Relaxed structures from a DFT study of interstitial Ta at the Lomer edge dislocation in Si (Fd-3m)

They can include metastable forms and reference structures, such as a clean host or a free molecule. Learned potentials proposed many of the starting structures, and made any amorphous part.

The defect in the dipole's cell (Si560Ta, charge -1), relaxed in r2SCAN:
561
Lattice="19.118 -19.3038 -1.9265 19.1181 19.3038 1.9234 0 0 15.3992" pbc="T T T"
Si 33.244 -4.668 -0.066
Si 19.264 -17.198 0.03
Si 17.455 -15.791 0.021
Si 21.262 -15.831 0.012
Si 15.892 -11.682 -0.001
Si 19.649 -11.71 0.015
Si 23.474 -11.728 0.004
Si 12.127 -11.565 -0.001
Si 25.445 -10.374 0.004
Si 14.048 -10.297 0.001
Si 17.781 -10.318 0.001
Si 21.564 -10.326 0.007
Si 8.269 -6.477 0
Si 12.108 -6.477 0
Si 15.814 -6.313 0.001
Si 19.509 -6.197 0.001
Si 23.363 -6.176 0.005
Si 27.269 -6.112 0.036
Si 31.225 -6.032 -0.002
Si 10.189 -5.241 0
Si 6.488 -5.026 0
Si 13.889 -5.026 0
Si 17.561 -4.815 -0.001
Si 21.367 -4.809 0.001
Si 25.241 -4.755 0.005
Si 29.178 -4.675 0.035
Si 9.012 -1.247 0
Si 11.391 -1.247 0
Si 5.442 -0.76 0.003
Si 14.972 -0.762 -0.001
Si 1.593 -0.691 0.003
Si 18.837 -0.705 0
Si 22.703 -0.667 0
Si 26.642 -0.555 -0.002
Si 36.106 -0.544 0.031
Si 31.513 -1.93 1.835
Si 18.86 -18.58 1.922
Si 17.606 -14.456 1.944
Si 21.417 -14.475 1.936
Si 19.554 -13.084 1.934
Si 23.41 -13.125 1.93
Si 15.823 -12.998 1.923
Si 10.191 -9.021 1.925
Si 14.043 -9.014 1.926
Si 17.773 -8.985 1.927
Si 25.423 -8.96 1.941
Si 21.547 -8.944 1.931
Si 29.297 -8.933 1.93
Si 8.261 -7.753 1.925
Si 12.12 -7.752 1.925
Si 15.884 -7.624 1.926
Si 19.614 -7.562 1.927
Si 23.458 -7.569 1.932
Si 27.332 -7.529 1.95
Si 10.193 -3.994 1.925
Si 6.584 -3.724 1.925
Si 13.803 -3.723 1.925
Si 17.38 -3.457 1.924
Si 21.201 -3.435 1.924
Si 25.142 -3.345 1.922
Si 33.438 -3.329 1.892
Si 29.275 -3.146 1.916
Si 8.506 -2.479 1.924
Si 11.883 -2.48 1.926
Si 4.993 -2.095 1.924
Si 15.396 -2.096 1.924
Si 19.188 -2.05 1.924
Si 23.041 -2.021 1.924
Si 35.566 -1.974 1.889
Si 27.041 -1.907 1.921
Si 7.956 1.9 1.927
Si 12.452 1.899 1.925
Si 3.965 2.032 1.929
Si 16.449 2.027 1.924
Si 20.305 2.059 1.924
Si 24.103 2.096 1.923
Si 31.03 2.39 1.879
Si 27.633 2.454 1.905
Si 10.203 3.116 1.926
Si 6.064 3.35 1.927
Si 14.345 3.348 1.925
Si 18.29 3.443 1.924
Si 22.118 3.462 1.924
Si 25.714 3.708 1.919
Si 32.911 3.712 1.912
Si 29.353 3.936 1.9
Si 8.259 7.484 1.927
Si 12.13 7.491 1.925
Si 16.032 7.582 1.924
Si 19.873 7.572 1.923
Si 23.613 7.62 1.922
Si 27.388 7.727 1.919
Si 10.189 8.928 1.926
Si 14.052 8.948 1.923
Si 17.949 8.972 1.922
Si 21.724 8.986 1.922
Si 25.464 8.997 1.922
Si 29.313 9.003 1.922
Si 23.677 12.991 1.924
Si 19.964 13.118 1.926
Si 16.041 13.196 1.899
Si 18.088 14.5 1.937
Si 21.927 14.492 1.922
Si 34.588 2.175 1.991
Si 19.207 -17.243 3.848
Si 21.225 -15.862 3.847
Si 17.397 -15.838 3.847
Si 15.886 -11.686 3.85
Si 19.639 -11.718 3.85
Si 12.121 -11.57 3.849
Si 14.042 -10.301 3.849
Si 17.775 -10.322 3.85
Si 8.271 -6.477 3.85
Si 12.111 -6.475 3.849
Si 15.82 -6.31 3.849
Si 19.522 -6.192 3.849
Si 23.39 -6.16 3.849
Si 31.267 -6.027 3.841
Si 10.191 -5.24 3.849
Si 6.489 -5.026 3.849
Si 13.893 -5.024 3.85
Si 17.57 -4.814 3.849
Si 21.385 -4.805 3.849
Si 25.28 -4.739 3.848
Si 33.333 -4.718 3.831
Si 29.29 -4.585 3.846
Si 9.004 -1.246 3.849
Si 11.386 -1.245 3.85
Si 5.417 -0.763 3.85
Si 14.974 -0.762 3.849
Si 1.548 -0.702 3.849
Si 18.844 -0.706 3.849
Si 22.716 -0.666 3.849
Si 35.909 -0.66 3.84
Si 26.661 -0.552 3.845
Si 31.94 -0.578 3.794
Si 7.553 0.547 3.849
Si 12.841 0.547 3.849
Si 3.613 0.674 3.849
Si 16.782 0.672 3.849
Si 20.654 0.714 3.849
Si 24.528 0.763 3.848
Si 34.091 0.757 3.843
Si 28.126 1.233 3.841
Si 30.509 1.228 3.843
Si 14.22 4.747 3.85
Si 18.11 4.815 3.849
Si 21.926 4.82 3.848
Si 25.613 5.011 3.844
Si 33.014 5.011 3.843
Si 29.329 5.196 3.828
Si 12.159 6.043 3.85
Si 16.109 6.178 3.849
Si 19.975 6.204 3.848
Si 23.686 6.306 3.847
Si 27.41 6.443 3.839
Si 31.231 6.461 3.846
Si 21.719 10.322 3.848
Si 25.46 10.28 3.849
Si 14.043 10.387 3.846
Si 17.934 10.374 3.839
Si 19.875 11.748 3.848
Si 23.616 11.673 3.849
Si 12.105 11.825 3.845
Si 16.013 11.774 3.827
Si 22.12 15.849 3.848
Si 18.28 15.897 3.841
Si 20.315 17.264 3.844
Si 23.471 -11.73 3.854
Si 25.441 -10.381 3.858
Si 21.558 -10.333 3.851
Si 27.334 -6.049 3.852
Si 10.201 4.577 3.851
Si 6.181 4.746 3.852
Si 8.239 6.039 3.852
Si 18.86 -18.581 5.774
Si 17.604 -14.458 5.752
Si 21.413 -14.481 5.76
Si 19.552 -13.087 5.762
Si 23.404 -13.135 5.766
Si 15.822 -12.999 5.775
Si 10.192 -9.02 5.774
Si 14.045 -9.013 5.772
Si 17.777 -8.983 5.772
Si 21.555 -8.94 5.769
Si 25.443 -8.938 5.772
Si 29.312 -8.921 5.772
Si 8.261 -7.753 5.774
Si 12.121 -7.751 5.773
Si 15.887 -7.624 5.772
Si 19.62 -7.56 5.772
Si 23.469 -7.561 5.77
Si 27.363 -7.491 5.772
Si 10.193 -3.994 5.774
Si 6.583 -3.724 5.774
Si 13.803 -3.722 5.774
Si 17.384 -3.457 5.773
Si 21.209 -3.434 5.773
Si 25.157 -3.342 5.773
Si 33.459 -3.342 5.772
Si 29.305 -3.123 5.773
Si 8.505 -2.479 5.774
Si 11.881 -2.479 5.774
Si 4.989 -2.098 5.775
Si 15.398 -2.096 5.773
Si 19.193 -2.051 5.774
Si 23.05 -2.02 5.773
Si 35.565 -2.011 5.772
Si 27.054 -1.899 5.773
Si 31.568 -1.896 5.772
Si 7.947 1.897 5.774
Si 12.451 1.898 5.774
Si 3.947 2.025 5.774
Si 16.45 2.026 5.774
Si 20.306 2.058 5.773
Si 24.103 2.096 5.774
Si 34.522 2.096 5.771
Si 27.63 2.463 5.772
Si 31.007 2.454 5.773
Si 10.2 3.114 5.774
Si 6.052 3.344 5.773
Si 14.345 3.348 5.774
Si 18.29 3.444 5.774
Si 22.117 3.464 5.774
Si 25.708 3.712 5.773
Si 32.921 3.714 5.772
Si 29.323 3.974 5.772
Si 8.259 7.483 5.778
Si 12.133 7.491 5.775
Si 16.034 7.583 5.773
Si 19.871 7.576 5.771
Si 23.614 7.618 5.773
Si 27.393 7.715 5.773
Si 10.192 8.927 5.778
Si 14.055 8.95 5.772
Si 17.947 8.978 5.767
Si 21.725 8.986 5.774
Si 25.47 8.989 5.773
Si 29.31 9.001 5.773
Si 23.68 12.99 5.772
Si 19.968 13.122 5.77
Si 16.1 13.153 5.769
Si 18.103 14.516 5.765
Si 21.929 14.489 5.772
Si 19.262 -17.2 7.667
Si 17.454 -15.792 7.675
Si 21.26 -15.834 7.685
Si 15.892 -11.683 7.698
Si 19.648 -11.712 7.68
Si 23.47 -11.735 7.686
Si 12.127 -11.565 7.698
Si 25.441 -10.384 7.684
Si 14.047 -10.297 7.696
Si 17.78 -10.32 7.695
Si 21.563 -10.33 7.686
Si 8.271 -6.477 7.699
Si 12.111 -6.476 7.698
Si 15.82 -6.312 7.697
Si 19.522 -6.194 7.697
Si 23.388 -6.164 7.696
Si 27.333 -6.051 7.693
Si 31.267 -6.027 7.704
Si 10.191 -5.241 7.699
Si 6.489 -5.026 7.699
Si 13.893 -5.025 7.698
Si 17.57 -4.815 7.697
Si 21.385 -4.806 7.697
Si 25.278 -4.741 7.697
Si 33.333 -4.718 7.714
Si 29.289 -4.586 7.699
Si 9.004 -1.246 7.698
Si 11.386 -1.245 7.699
Si 5.417 -0.763 7.699
Si 14.974 -0.762 7.698
Si 1.547 -0.702 7.699
Si 18.844 -0.706 7.698
Si 22.716 -0.666 7.698
Si 35.909 -0.66 7.703
Si 26.661 -0.552 7.701
Si 7.552 0.547 7.699
Si 12.841 0.547 7.698
Si 3.613 0.674 7.7
Si 16.782 0.672 7.698
Si 20.654 0.714 7.698
Si 24.528 0.763 7.699
Si 34.091 0.757 7.7
Si 28.125 1.234 7.704
Si 30.509 1.228 7.703
Si 10.202 4.576 7.698
Si 6.18 4.742 7.696
Si 14.221 4.747 7.699
Si 18.11 4.816 7.698
Si 21.924 4.823 7.699
Si 25.612 5.01 7.701
Si 33.013 5.011 7.702
Si 29.328 5.195 7.717
Si 8.238 6.034 7.697
Si 12.161 6.042 7.698
Si 16.11 6.18 7.699
Si 19.971 6.208 7.698
Si 23.686 6.305 7.699
Si 27.409 6.443 7.706
Si 31.23 6.46 7.699
Si 21.718 10.326 7.698
Si 25.461 10.281 7.696
Si 14.054 10.383 7.699
Si 17.948 10.362 7.699
Si 23.617 11.674 7.697
Si 12.129 11.836 7.699
Si 16.033 11.752 7.699
Si 19.874 11.755 7.698
Si 22.118 15.846 7.698
Si 18.288 15.877 7.698
Si 20.31 17.256 7.698
Si 31.94 -0.578 7.75
Si 18.972 -18.501 9.603
Si 21.429 -14.47 9.614
Si 17.645 -14.419 9.591
Si 19.579 -13.059 9.605
Si 23.419 -13.123 9.617
Si 15.834 -12.995 9.623
Si 10.192 -9.02 9.623
Si 14.045 -9.015 9.622
Si 17.775 -8.986 9.62
Si 21.544 -8.951 9.616
Si 25.421 -8.963 9.604
Si 29.296 -8.935 9.615
Si 8.261 -7.753 9.624
Si 12.121 -7.752 9.623
Si 15.886 -7.625 9.622
Si 19.616 -7.563 9.62
Si 23.456 -7.574 9.615
Si 27.331 -7.531 9.595
Si 10.193 -3.994 9.623
Si 6.584 -3.724 9.623
Si 13.803 -3.724 9.622
Si 17.38 -3.459 9.622
Si 21.201 -3.436 9.622
Si 25.142 -3.346 9.622
Si 29.274 -3.147 9.629
Si 8.506 -2.479 9.623
Si 11.883 -2.481 9.623
Si 4.993 -2.095 9.625
Si 15.396 -2.097 9.623
Si 19.188 -2.051 9.623
Si 23.041 -2.022 9.622
Si 27.04 -1.908 9.624
Si 7.956 1.899 9.621
Si 12.453 1.898 9.623
Si 3.964 2.031 9.62
Si 16.45 2.027 9.623
Si 20.305 2.059 9.622
Si 24.103 2.097 9.624
Si 34.588 2.174 9.553
Si 27.633 2.454 9.64
Si 10.204 3.115 9.622
Si 6.064 3.347 9.621
Si 14.346 3.348 9.623
Si 18.29 3.444 9.623
Si 22.117 3.464 9.623
Si 25.714 3.709 9.627
Si 32.911 3.711 9.633
Si 29.353 3.936 9.645
Si 8.26 7.482 9.618
Si 12.133 7.491 9.622
Si 16.034 7.583 9.625
Si 19.871 7.575 9.627
Si 23.613 7.62 9.623
Si 27.388 7.727 9.626
Si 10.192 8.926 9.618
Si 14.055 8.95 9.626
Si 17.947 8.977 9.63
Si 21.724 8.987 9.622
Si 25.464 8.997 9.624
Si 29.313 9.003 9.622
Si 23.68 12.99 9.622
Si 19.968 13.122 9.627
Si 16.099 13.153 9.629
Si 18.103 14.516 9.631
Si 21.929 14.489 9.624
Si 33.438 -3.33 9.653
Si 35.566 -1.974 9.654
Si 31.513 -1.93 9.709
Si 31.03 2.389 9.667
Si 19.31 -17.189 11.548
Si 21.296 -15.828 11.547
Si 17.576 -15.7 11.547
Si 15.896 -11.682 11.548
Si 19.645 -11.717 11.547
Si 23.474 -11.729 11.546
Si 12.128 -11.565 11.548
Si 25.445 -10.375 11.544
Si 14.049 -10.298 11.548
Si 17.783 -10.317 11.548
Si 21.561 -10.332 11.546
Si 8.27 -6.477 11.548
Si 12.108 -6.477 11.548
Si 15.815 -6.314 11.547
Si 19.51 -6.198 11.545
Si 23.362 -6.177 11.54
Si 27.269 -6.113 11.509
Si 31.225 -6.033 11.546
Si 10.189 -5.241 11.548
Si 6.488 -5.025 11.548
Si 13.89 -5.026 11.547
Si 17.562 -4.816 11.547
Si 21.367 -4.809 11.546
Si 25.241 -4.757 11.54
Si 29.178 -4.676 11.509
Si 9.012 -1.247 11.547
Si 11.391 -1.247 11.548
Si 5.442 -0.761 11.547
Si 14.972 -0.762 11.547
Si 1.593 -0.692 11.547
Si 18.837 -0.706 11.547
Si 22.703 -0.667 11.546
Si 26.642 -0.555 11.547
Si 36.105 -0.546 11.513
Si 12.842 0.547 11.548
Si 7.569 0.55 11.548
Si 3.647 0.681 11.549
Si 16.779 0.672 11.547
Si 20.648 0.714 11.547
Si 24.52 0.759 11.546
Si 34.343 1.001 11.549
Si 10.205 4.577 11.547
Si 6.189 4.747 11.545
Si 14.222 4.747 11.549
Si 18.111 4.815 11.549
Si 21.928 4.82 11.549
Si 25.614 5.014 11.55
Si 8.243 6.039 11.546
Si 12.161 6.043 11.548
Si 16.111 6.178 11.549
Si 19.976 6.203 11.549
Si 23.687 6.307 11.548
Si 31.241 6.464 11.546
Si 21.719 10.323 11.548
Si 25.458 10.285 11.548
Si 19.874 11.748 11.549
Si 23.614 11.676 11.548
Si 22.119 15.849 11.549
Si 33.244 -4.669 11.61
Si 30.531 1.11 11.581
Si 28.141 1.213 11.56
Si 33.024 5.014 11.557
Si 29.334 5.207 11.555
Si 27.411 6.447 11.55
Si 14.043 10.387 11.552
Si 17.934 10.374 11.559
Si 12.104 11.824 11.553
Si 16.012 11.774 11.57
Si 18.28 15.897 11.556
Si 20.315 17.264 11.552
Si 31.739 -0.863 11.832
Si 18.973 -18.5 13.494
Si 21.429 -14.469 13.48
Si 17.646 -14.419 13.503
Si 19.58 -13.058 13.49
Si 23.419 -13.122 13.476
Si 15.835 -12.995 13.473
Si 10.191 -9.019 13.474
Si 14.045 -9.014 13.473
Si 17.776 -8.985 13.474
Si 21.546 -8.949 13.474
Si 25.429 -8.95 13.473
Si 29.296 -8.93 13.472
Si 8.26 -7.752 13.474
Si 12.121 -7.751 13.473
Si 15.886 -7.625 13.474
Si 19.616 -7.561 13.473
Si 23.457 -7.568 13.473
Si 27.341 -7.509 13.472
Si 10.198 -3.996 13.474
Si 6.598 -3.726 13.474
Si 13.8 -3.726 13.473
Si 17.363 -3.461 13.473
Si 21.155 -3.444 13.472
Si 25.023 -3.371 13.472
Si 28.85 -3.373 13.472
Si 33.043 -3.161 13.472
Si 8.515 -2.479 13.474
Si 11.884 -2.481 13.474
Si 30.857 -2.242 13.472
Si 5.019 -2.09 13.475
Si 15.387 -2.096 13.473
Si 19.163 -2.052 13.473
Si 22.977 -2.029 13.473
Si 26.869 -1.941 13.472
Si 35.951 -1.835 13.472
Ta 33.883 -0.536 13.471
Si 7.968 1.9 13.474
Si 12.455 1.899 13.473
Si 3.992 2.034 13.474
Si 16.451 2.027 13.473
Si 20.31 2.059 13.473
Si 24.113 2.096 13.473
Si 34.773 2.3 13.471
Si 31.054 2.392 13.472
Si 27.653 2.468 13.472
Si 10.21 3.116 13.473
Si 14.348 3.348 13.474
Si 6.081 3.352 13.473
Si 18.292 3.443 13.473
Si 22.124 3.461 13.473
Si 25.724 3.709 13.472
Si 32.959 3.693 13.472
Si 29.381 3.946 13.472
Si 8.259 7.483 13.472
Si 12.13 7.491 13.473
Si 16.032 7.582 13.474
Si 19.873 7.572 13.474
Si 23.613 7.621 13.473
Si 27.388 7.728 13.473
Si 10.189 8.928 13.472
Si 14.052 8.948 13.475
Si 17.949 8.972 13.476
Si 21.723 8.987 13.473
Si 25.464 8.998 13.473
Si 29.313 9.003 13.472
Si 23.676 12.992 13.472
Si 19.964 13.118 13.471
Si 16.04 13.196 13.499
Si 18.088 14.5 13.46
Si 21.927 14.493 13.475
Si 31.739 -0.863 15.111
Si 12.842 0.548 15.399
Si 7.569 0.551 15.4
Si 3.647 0.682 15.399
Si 16.779 0.673 15.399
Si 20.648 0.714 15.399
Si 24.52 0.759 15.399
Si 34.343 1.002 15.394
Si 30.532 1.11 15.364
Si 28.142 1.213 15.384
Si 10.204 4.577 15.399
Si 6.189 4.747 15.401
Si 14.221 4.747 15.399
Si 18.111 4.815 15.398
Si 21.928 4.819 15.397
Si 25.615 5.013 15.395
Si 33.024 5.014 15.387
Si 29.334 5.206 15.389
Si 8.243 6.04 15.4
Si 12.161 6.043 15.399
Si 16.11 6.177 15.399
Si 19.976 6.202 15.398
Si 23.687 6.306 15.397
Si 27.411 6.446 15.395
Si 31.241 6.464 15.397
Si 21.716 10.326 15.398
Si 25.457 10.286 15.397
Si 14.041 10.386 15.399
Si 17.938 10.367 15.398
Si 23.613 11.677 15.397
Si 12.104 11.827 15.399
Si 16.018 11.76 15.399
Si 19.87 11.751 15.398
Si 18.397 15.819 15.398
Si 22.156 15.852 15.399
Si 20.359 17.265 15.398
